Relaxed structures: R-3m Sr3V2O8(01-12) on Fd-3m Si(100)

2 cells of Sr3V2O8(01-12) on 6 of Si(100), with [01-1-1] along [011]; the film is strained by +3.3% and +3.2% in the plane and −2.2% along its normal. The learned potential PET-MAD placed the film on the substrate, for up to three pairs of terminations. DFT then relaxed up to 6 Å on each side of the interface, with the rest of the substrate held and the rest of the film rigid, and the same atoms of each slab alone.

The interface (12 H, 80 O, 102 Si, 30 Sr and 20 V atoms), relaxed in r2SCAN+rVV10:
244
Lattice="7.6806 0 0 0 11.5209 0 0 0 60.48" pbc="T T F"
H 1.923 1.66 7.357
H 5.763 1.66 7.357
H 1.923 5.5 7.357
H 5.763 5.5 7.357
H 1.923 9.34 7.357
H 5.763 9.34 7.357
H 1.915 3.691 8.507
H 5.755 3.691 8.507
H 1.915 7.531 8.507
H 5.755 7.531 8.507
H 1.915 11.371 8.507
H 5.755 11.371 8.507
Si 1.92 2.223 8.73
Si 5.76 2.223 8.73
Si 1.92 6.063 8.73
Si 5.76 6.063 8.73
Si 1.92 9.904 8.73
Si 5.76 9.904 8.73
Si 3.839 1.896 10.021
Si 7.679 1.896 10.021
Si 3.839 5.736 10.021
Si 7.679 5.736 10.021
Si 3.839 9.576 10.021
Si 7.679 9.576 10.021
Si 0 3.818 11.378
Si 3.841 3.818 11.378
Si 0 7.658 11.378
Si 3.841 7.658 11.378
Si 0 11.498 11.378
Si 3.841 11.498 11.378
Si 1.92 0.002 12.734
Si 5.76 0.002 12.734
Si 1.92 3.842 12.734
Si 5.76 3.842 12.734
Si 1.92 7.683 12.734
Si 5.76 7.683 12.734
Si 1.92 1.92 14.089
Si 5.76 1.92 14.089
Si 1.92 5.76 14.089
Si 5.76 5.76 14.089
Si 1.92 9.601 14.089
Si 5.76 9.601 14.089
Si 0 1.92 15.446
Si 3.84 1.92 15.446
Si 0 5.76 15.446
Si 3.84 5.76 15.446
Si 0 9.601 15.446
Si 3.84 9.601 15.446
Si 0 0 16.804
Si 3.84 0 16.804
Si 0 3.84 16.804
Si 3.84 3.84 16.804
Si 0 7.681 16.804
Si 3.84 7.681 16.804
Si 1.92 0 18.162
Si 5.76 0 18.162
Si 1.92 3.84 18.162
Si 5.76 3.84 18.162
Si 1.92 7.681 18.162
Si 5.76 7.681 18.162
Si 1.92 1.92 19.52
Si 5.76 1.92 19.52
Si 1.92 5.76 19.52
Si 5.76 5.76 19.52
Si 1.92 9.601 19.52
Si 5.76 9.601 19.52
Si 0 1.92 20.877
Si 3.84 1.92 20.877
Si 0 5.76 20.877
Si 3.84 5.76 20.877
Si 0 9.601 20.877
Si 3.84 9.601 20.877
Si 0 0 22.235
Si 3.84 0 22.235
Si 0 3.84 22.235
Si 3.84 3.84 22.235
Si 0 7.681 22.235
Si 3.84 7.681 22.235
Si 1.92 0 23.593
Si 5.76 0 23.593
Si 1.92 3.84 23.593
Si 5.76 3.84 23.593
Si 1.92 7.681 23.593
Si 5.76 7.681 23.593
Si 1.92 1.92 24.951
Si 5.76 1.92 24.951
Si 1.92 5.76 24.951
Si 5.76 5.76 24.951
Si 1.92 9.601 24.951
Si 5.76 9.601 24.951
Si 3.856 1.87 26.301
Si 7.663 1.983 26.304
Si 7.676 5.729 26.34
Si 3.851 5.822 26.295
Si 3.85 9.553 26.272
Si 7.668 9.595 26.372
Si 3.923 3.866 27.529
Si 7.617 0.086 27.642
Si 3.894 11.418 27.626
Si 3.817 7.715 27.735
Si 7.647 3.845 27.782
Si 7.635 7.61 27.753
Si 1.938 0.043 28.863
Si 2.063 3.734 28.888
Si 5.732 0.062 29.096
Si 5.651 3.752 29.12
Si 1.895 7.649 29.143
Si 5.698 7.634 29.172
Si 2.757 1.853 30.066
Si 1.104 9.755 30.094
Si 2.451 5.562 30.296
Si 6.395 9.623 30.271
Si 5.119 5.677 30.444
Si 5.159 1.888 30.527
O 1.397 5.38 31.634
O 1.296 10.072 31.762
O 5.971 5.713 31.92
O 6.324 9.663 31.979
Sr 1.999 7.803 32.454
Sr 1.599 2.175 32.644
V 7.571 5.243 32.698
V 0.004 10.458 33.038
O 7.526 3.758 33.588
O 7.649 0.556 33.659
O 3.289 0.679 33.849
O 3.345 3.502 33.803
O 3.481 6.438 33.842
O 0.185 6.51 33.842
O 3.421 9.232 33.825
Sr 5.481 2.042 33.93
Sr 5.608 7.902 33.938
O 0.279 9.312 34.269
V 3.55 4.947 34.701
V 3.564 10.719 34.678
O 5.123 10.751 35.39
O 5.027 4.866 35.555
Sr 1.813 7.779 35.735
Sr 1.858 1.921 35.813
O 2.256 4.977 35.827
O 2.359 10.736 35.901
O 6.848 2.035 36.155
O 6.835 7.724 36.177
Sr 7.386 4.923 36.275
Sr 7.389 10.646 36.413
O 4.079 2.06 36.63
O 4.09 7.858 36.616
V 5.607 2.034 37.367
V 5.607 7.794 37.367
O 1.305 0.614 37.953
O 1.324 3.402 37.962
O 1.305 6.375 37.953
O 1.324 9.162 37.962
Sr 3.543 4.889 38.157
Sr 3.543 10.65 38.157
O 5.74 0.644 38.373
O 5.791 3.43 38.369
O 5.74 6.404 38.373
O 5.791 9.19 38.369
V 1.471 2.008 38.961
V 1.471 7.769 38.961
O 2.973 2.061 39.763
O 2.973 7.822 39.763
Sr 7.317 4.921 39.921
Sr 7.317 10.681 39.921
O 0.225 1.959 40.124
O 0.225 7.72 40.124
O 4.694 4.94 40.456
O 4.694 10.7 40.456
Sr 5.283 2.009 40.666
Sr 5.283 7.77 40.666
O 1.941 4.885 40.835
O 1.941 10.645 40.835
V 3.45 4.914 41.624
V 3.45 10.674 41.624
O 6.848 0.522 42.219
O 6.829 3.494 42.211
O 6.848 6.282 42.219
O 6.829 9.255 42.211
Sr 1.387 2.009 42.415
Sr 1.387 7.769 42.415
O 3.635 0.55 42.626
O 3.584 3.524 42.631
O 3.635 6.31 42.626
O 3.584 9.284 42.631
V 6.995 4.888 43.219
V 6.995 10.649 43.219
O 0.817 4.942 44.021
O 0.817 10.702 44.021
Sr 5.161 2.04 44.178
Sr 5.161 7.801 44.178
O 5.749 4.839 44.382
O 5.749 10.6 44.382
O 2.537 2.06 44.713
O 2.537 7.82 44.713
Sr 3.127 4.889 44.924
Sr 3.127 10.65 44.924
O 7.465 2.005 45.093
O 7.465 7.765 45.093
V 1.294 2.034 45.882
V 1.294 7.794 45.882
O 4.673 0.614 46.468
O 4.691 3.402 46.477
O 4.673 6.375 46.468
O 4.691 9.162 46.477
Sr 6.911 4.889 46.673
Sr 6.911 10.65 46.673
O 1.427 0.644 46.889
O 1.478 3.43 46.884
O 1.427 6.404 46.889
O 1.478 9.19 46.884
V 4.839 2.008 47.477
V 4.839 7.769 47.477
O 6.34 2.041 48.257
O 6.34 7.801 48.257
Sr 3.024 4.941 48.488
Sr 3.024 10.701 48.488
O 3.587 1.923 48.643
O 3.587 7.684 48.643
O 0.409 5.116 49.006
O 0.409 10.876 49.006
Sr 0.94 2.035 49.111
Sr 0.94 7.795 49.111
O 5.367 4.843 49.38
O 5.367 10.604 49.38
V 6.867 4.968 50.199
V 6.867 10.728 50.199
O 2.455 3.553 50.603
O 2.455 9.314 50.603
Sr 4.856 2.24 50.807
Sr 4.856 8.001 50.807
O 7.152 3.461 50.984
O 7.152 9.221 50.984
O 6.98 0.653 51.139
O 6.98 6.414 51.139
O 2.739 0.606 51.336
O 2.739 6.366 51.336
V 2.857 4.684 51.892
V 2.857 10.444 51.892
O 4.398 4.194 52.315
O 4.398 9.955 52.315
Sr 0.993 2.097 52.387
Sr 0.993 7.857 52.387
O 1.767 4.309 53.124
O 1.767 10.07 53.124

The strained slab of R-3m Sr3V2O8(01-12) alone (80 O, 30 Sr and 20 V atoms), relaxed in r2SCAN+rVV10:
130
Lattice="7.6806 0 0 0 11.5209 0 0 0 34.56" pbc="T T F"
O 1.039 5.486 6.585
O 1.042 11.239 6.588
Sr 1.826 1.924 7.309
Sr 1.825 7.688 7.309
O 6.09 5.572 7.407
O 6.092 11.33 7.409
V 7.639 5.104 7.821
V 7.641 10.863 7.825
O 0.089 3.423 8.383
O 0.091 9.185 8.394
O 3.518 3.379 8.563
O 3.52 9.139 8.565
O 3.345 0.578 8.731
O 3.342 6.339 8.731
Sr 5.64 1.79 8.909
Sr 5.639 7.548 8.911
O 0.36 0.48 9.105
O 0.358 6.238 9.105
V 3.624 4.824 9.507
V 3.626 10.584 9.508
O 5.117 4.949 10.342
O 5.118 10.708 10.345
Sr 1.882 1.994 10.589
Sr 1.882 7.755 10.588
O 2.396 4.67 10.694
O 2.397 10.431 10.694
O 6.91 2.104 11.062
O 6.911 7.862 11.063
Sr 7.472 4.85 11.217
Sr 7.473 10.608 11.216
O 4.159 2.022 11.455
O 4.159 7.782 11.454
V 5.66 2.031 12.232
V 5.66 7.791 12.232
O 1.359 0.611 12.818
O 1.377 3.399 12.827
O 1.359 6.372 12.818
O 1.377 9.159 12.827
Sr 3.597 4.886 13.022
Sr 3.597 10.646 13.022
O 5.794 0.64 13.238
O 5.845 3.427 13.234
O 5.794 6.401 13.238
O 5.845 9.187 13.234
V 1.525 2.005 13.826
V 1.525 7.765 13.826
O 3.027 2.058 14.628
O 3.027 7.819 14.628
Sr 7.371 4.917 14.786
Sr 7.371 10.678 14.786
O 0.278 1.956 14.989
O 0.278 7.716 14.989
O 4.748 4.937 15.321
O 4.748 10.697 15.321
Sr 5.337 2.006 15.531
Sr 5.337 7.766 15.531
O 1.995 4.882 15.7
O 1.995 10.642 15.7
V 3.504 4.911 16.489
V 3.504 10.671 16.489
O 6.901 0.518 17.084
O 6.883 3.491 17.076
O 6.901 6.279 17.084
O 6.883 9.252 17.076
Sr 1.44 2.006 17.28
Sr 1.44 7.766 17.28
O 3.689 0.547 17.491
O 3.637 3.521 17.496
O 3.689 6.307 17.491
O 3.637 9.281 17.496
V 7.049 4.885 18.084
V 7.049 10.646 18.084
O 0.87 4.938 18.886
O 0.87 10.699 18.886
Sr 5.214 2.037 19.044
Sr 5.214 7.798 19.044
O 5.802 4.836 19.247
O 5.802 10.597 19.247
O 2.591 2.056 19.578
O 2.591 7.817 19.578
Sr 3.181 4.886 19.789
Sr 3.181 10.647 19.789
O 7.519 2.001 19.958
O 7.519 7.762 19.958
V 1.347 2.031 20.747
V 1.347 7.791 20.747
O 4.726 0.611 21.333
O 4.745 3.399 21.342
O 4.726 6.372 21.333
O 4.745 9.159 21.342
Sr 6.964 4.886 21.538
Sr 6.964 10.646 21.538
O 1.532 3.427 21.749
O 1.532 9.187 21.749
O 1.481 0.64 21.754
O 1.481 6.401 21.754
V 4.893 2.005 22.342
V 4.893 7.765 22.342
O 6.393 2.038 23.122
O 6.393 7.798 23.122
Sr 3.078 4.938 23.353
Sr 3.078 10.698 23.353
O 3.641 1.92 23.508
O 3.641 7.68 23.508
O 0.463 5.112 23.87
O 0.463 10.873 23.87
Sr 0.993 2.032 23.976
Sr 0.993 7.792 23.976
O 5.421 4.84 24.245
O 5.421 10.601 24.245
V 6.92 4.965 25.064
V 6.92 10.725 25.064
O 2.509 3.55 25.468
O 2.509 9.311 25.468
Sr 4.909 2.237 25.672
Sr 4.909 7.997 25.672
O 7.206 3.458 25.849
O 7.206 9.218 25.849
O 7.034 0.65 26.004
O 7.034 6.411 26.004
O 2.793 0.603 26.201
O 2.793 6.363 26.201
V 2.911 4.68 26.757
V 2.911 10.441 26.757
O 4.452 4.191 27.18
O 4.452 9.952 27.18
Sr 1.046 2.094 27.252
Sr 1.046 7.854 27.252
O 1.821 4.306 27.989
O 1.821 10.067 27.989
